Relaxed structures from a DFT study of HfO2 (P21/c); baddeleyite structure, axes a < b < c, β = 100°, in tension along [101]

They can include metastable forms, forms that only their symmetry keeps from distorting, and reference structures, such as a clean host or a free molecule. Many lattices were held, and may come from another functional.

The crystal (HfO2), relaxed in r2SCAN with its tensile strain held at 1% and its other strains free:
{"group": "P2_1/c", "cell": {"a": 5.115, "b": 5.164, "c": 5.307, "beta": 98.85}, "sites": [["Hf", "4e", 0.2241, 0.5411, 0.2918], ["O", "4e", 0.0515, 0.2424, 0.5222], ["O", "4e", 0.4304, 0.6688, 0.6526]]}

The crystal (HfO2), relaxed in r2SCAN with its tensile strain held at 2.5% and its other strains free:
{"group": "P2_1/c", "cell": {"a": 5.124, "b": 5.141, "c": 5.343, "beta": 97.82}, "sites": [["Hf", "4e", 0.2252, 0.5395, 0.2914], ["O", "4e", 0.0506, 0.243, 0.5253], ["O", "4e", 0.4321, 0.6749, 0.646]]}

The crystal (HfO2), relaxed in r2SCAN with its tensile strain held at 5% and its other strains free:
{"group": "P2_1/c", "cell": {"a": 5.137, "b": 5.097, "c": 5.407, "beta": 96.13}, "sites": [["Hf", "4e", 0.2284, 0.5346, 0.2913], ["O", "4e", 0.05, 0.2452, 0.5344], ["O", "4e", 0.4362, 0.6885, 0.6325]]}

The crystal (HfO2), relaxed in r2SCAN with its tensile strain held at 7.5% and its other strains free:
{"group": "P2_1/c", "cell": {"a": 5.145, "b": 5.046, "c": 5.484, "beta": 94.53}, "sites": [["Hf", "4e", 0.2657, 0.0251, 0.2044], ["O", "4e", 0.063, 0.2027, 0.8805], ["O", "4e", 0.4449, 0.7489, 0.447]]}

The crystal (HfO2), relaxed in r2SCAN with its tensile strain held at 3.75% and its other strains free:
{"group": "P2_1/c", "cell": {"a": 5.13, "b": 5.12, "c": 5.375, "beta": 96.97}, "sites": [["Hf", "4e", 0.2734, 0.0373, 0.2087], ["O", "4e", 0.066, 0.1814, 0.8606], ["O", "4e", 0.4498, 0.744, 0.9707]]}

The crystal (HfO2), relaxed in r2SCAN with its tensile strain held at 4.37% and its other strains free:
{"group": "P2_1/c", "cell": {"a": 5.134, "b": 5.108, "c": 5.391, "beta": 96.56}, "sites": [["Hf", "4e", 0.2275, 0.5361, 0.2913], ["O", "4e", 0.05, 0.2446, 0.5317], ["O", "4e", 0.4352, 0.6851, 0.6358]]}

The crystal (HfO2), relaxed in r2SCAN with its tensile strain held at 6.25% and its other strains free:
{"group": "P2_1/c", "cell": {"a": 5.141, "b": 5.072, "c": 5.441, "beta": 95.29}, "sites": [["Hf", "4e", 0.2309, 0.5306, 0.2922], ["O", "4e", 0.0511, 0.2474, 0.5419], ["O", "4e", 0.4377, 0.6957, 0.6255]]}

The crystal (HfO2), relaxed in r2SCAN with its tensile strain held at 5.59% and its other strains free:
{"group": "P2_1/c", "cell": {"a": 5.139, "b": 5.085, "c": 5.422, "beta": 95.73}, "sites": [["Hf", "4e", 0.2705, 0.0329, 0.2084], ["O", "4e", 0.063, 0.1918, 0.8708], ["O", "4e", 0.4497, 0.7461, 0.9625]]}

The crystal (HfO2), relaxed in PBEsol with its tensile strain held at 1% and its other strains free:
{"group": "P2_1/c", "cell": {"a": 5.101, "b": 5.164, "c": 5.288, "beta": 98.94}, "sites": [["Hf", "4e", 0.2232, 0.5421, 0.7917], ["O", "4e", 0.0522, 0.2418, 0.0208], ["O", "4e", 0.429, 0.665, 0.1557]]}

The crystal (HfO2), relaxed in PBEsol with its tensile strain held at 2.5% and its other strains free:
{"group": "P2_1/c", "cell": {"a": 5.111, "b": 5.142, "c": 5.324, "beta": 97.92}, "sites": [["Hf", "4e", 0.2242, 0.5408, 0.2913], ["O", "4e", 0.051, 0.2422, 0.5232], ["O", "4e", 0.4309, 0.6712, 0.6489]]}

The crystal (HfO2), relaxed in PBEsol with its tensile strain held at 5% and its other strains free:
{"group": "P2_1/c", "cell": {"a": 5.125, "b": 5.101, "c": 5.384, "beta": 96.21}, "sites": [["Hf", "4e", 0.2268, 0.5368, 0.2909], ["O", "4e", 0.0496, 0.2437, 0.5299], ["O", "4e", 0.4347, 0.6831, 0.6364]]}

The crystal (HfO2), relaxed in PBEsol with its tensile strain held at 7.5% and its other strains free:
{"group": "P2_1/c", "cell": {"a": 5.135, "b": 5.051, "c": 5.453, "beta": 94.55}, "sites": [["Hf", "4e", 0.2319, 0.5289, 0.2923], ["O", "4e", 0.0511, 0.2479, 0.5442], ["O", "4e", 0.4386, 0.6986, 0.6218]]}

The crystal (HfO2), relaxed in PBEsol with its tensile strain held at 10% and its other strains free:
{"group": "P2_1/c", "cell": {"a": 5.145, "b": 4.999, "c": 5.557, "beta": 93.26}, "sites": [["Hf", "4e", 0.2403, 0.5156, 0.3044], ["O", "4e", 0.0646, 0.2407, 0.0733], ["O", "4e", 0.4328, 0.7125, 0.612]]}

The crystal (HfO2), relaxed in PBEsol with its tensile strain held at 6.88% and its other strains free:
{"group": "P2_1/c", "cell": {"a": 5.134, "b": 5.065, "c": 5.434, "beta": 94.95}, "sites": [["Hf", "4e", 0.2302, 0.5314, 0.2916], ["O", "4e", 0.0502, 0.2464, 0.5395], ["O", "4e", 0.4378, 0.6944, 0.6256]]}

The crystal (HfO2), relaxed in PBEsol with its tensile strain held at 6.25% and its other strains free:
{"group": "P2_1/c", "cell": {"a": 5.131, "b": 5.077, "c": 5.417, "beta": 95.37}, "sites": [["Hf", "4e", 0.2289, 0.5335, 0.2911], ["O", "4e", 0.0498, 0.2453, 0.5358], ["O", "4e", 0.437, 0.6907, 0.6292]]}

The crystal (HfO2), relaxed in RPBE with its tensile strain held at 1% and its other strains free:
{"group": "P2_1/c", "cell": {"a": 5.201, "b": 5.225, "c": 5.414, "beta": 98.99}, "sites": [["Hf", "4e", 0.2256, 0.5424, 0.2915], ["O", "4e", 0.0492, 0.2433, 0.5273], ["O", "4e", 0.4346, 0.677, 0.6453]]}

The crystal (HfO2), relaxed in RPBE with its tensile strain held at 2.5% and its other strains free:
{"group": "P2_1/c", "cell": {"a": 5.206, "b": 5.203, "c": 5.449, "beta": 97.9}, "sites": [["Hf", "4e", 0.2269, 0.5403, 0.2915], ["O", "4e", 0.049, 0.244, 0.5314], ["O", "4e", 0.4353, 0.6819, 0.6399]]}

The crystal (HfO2), relaxed in RPBE with its tensile strain held at 5% and its other strains free:
{"group": "P2_1/c", "cell": {"a": 5.211, "b": 5.159, "c": 5.517, "beta": 96.17}, "sites": [["Hf", "4e", 0.2305, 0.5338, 0.7931], ["O", "4e", 0.0516, 0.247, 0.0438], ["O", "4e", 0.436, 0.6919, 0.13]]}

The crystal (HfO2), relaxed in RPBE with its tensile strain held at 7.5% and its other strains free:
{"group": "P2_1/c", "cell": {"a": 5.218, "b": 5.102, "c": 5.62, "beta": 94.81}, "sites": [["Hf", "4e", 0.238, 0.5208, 0.3043], ["O", "4e", 0.0647, 0.2421, 0.072], ["O", "4e", 0.4311, 0.7062, 0.6197]]}

The crystal (HfO2), relaxed in RPBE with its tensile strain held at 3.75% and its other strains free:
{"group": "P2_1/c", "cell": {"a": 5.208, "b": 5.183, "c": 5.48, "beta": 97.01}, "sites": [["Hf", "4e", 0.2284, 0.5377, 0.7918], ["O", "4e", 0.0496, 0.2451, 0.0364], ["O", "4e", 0.4358, 0.6864, 0.1351]]}

The crystal (HfO2), relaxed in RPBE with its tensile strain held at 4.37% and its other strains free:
{"group": "P2_1/c", "cell": {"a": 5.21, "b": 5.171, "c": 5.497, "beta": 96.58}, "sites": [["Hf", "4e", 0.2293, 0.5359, 0.2923], ["O", "4e", 0.0504, 0.2459, 0.5395], ["O", "4e", 0.436, 0.689, 0.6326]]}
